Relaxed structures: P3121 Te(10-10) on Pbcn Rh2O3(010)

3 cells of Te(10-10) on 2 of Rh2O3(010), with [1-21-3] along [100]; the film is strained by +2.1% and −4.2% in the plane and +1.2% along its normal. The learned potential PET-MAD placed the film on the substrate, for up to three pairs of terminations. DFT then relaxed up to 6 Å on each side of the interface, with the rest of the substrate held and the rest of the film rigid, and the same atoms of each slab alone.

The strained slab of P3121 Te(10-10) alone (Te54), relaxed in r2SCAN+rVV10:
54
Lattice="0 7.2436 0 -10.7602 0 0 0 0 35.84" pbc="T T F"
Te -1.105 1.592 7.198
Te -4.692 4.006 7.198
Te -8.279 6.421 7.198
Te -4.4 1.338 8.146
Te -7.987 3.753 8.146
Te -0.813 6.168 8.146
Te -7.056 0.742 9.157
Te -10.643 3.156 9.157
Te -3.469 5.571 9.157
Te -10.042 0.238 11.04
Te -2.868 2.653 11.04
Te -6.455 5.067 11.04
Te -6.173 2.377 12.056
Te -9.76 4.791 12.056
Te -2.587 7.206 12.056
Te -8.764 1.735 13.052
Te -1.591 4.149 13.052
Te -5.177 6.564 13.052
Te -1.037 1.375 14.913
Te -4.624 3.79 14.913
Te -8.21 6.204 14.913
Te -4.38 1.17 15.97
Te -7.967 3.584 15.97
Te -0.793 5.999 15.97
Te -6.971 0.527 16.966
Te -10.557 2.942 16.966
Te -3.384 5.357 16.966
Te -10.004 0.168 18.827
Te -2.83 2.582 18.827
Te -6.417 4.997 18.827
Te -6.173 2.377 19.885
Te -9.76 4.791 19.885
Te -2.587 7.206 19.885
Te -8.764 1.735 20.88
Te -1.591 4.149 20.88
Te -5.177 6.564 20.88
Te -1.037 1.375 22.742
Te -4.624 3.79 22.742
Te -8.21 6.204 22.742
Te -4.38 1.17 23.799
Te -7.967 3.584 23.799
Te -0.793 5.999 23.799
Te -6.94 0.433 24.805
Te -10.526 2.848 24.805
Te -3.353 5.263 24.805
Te -2.722 2.242 26.757
Te -6.309 4.657 26.757
Te -9.896 7.071 26.757
Te -6.028 2.008 27.842
Te -9.615 4.423 27.842
Te -2.441 6.837 27.842
Te -8.565 1.283 28.784
Te -1.391 3.697 28.784
Te -4.978 6.112 28.784
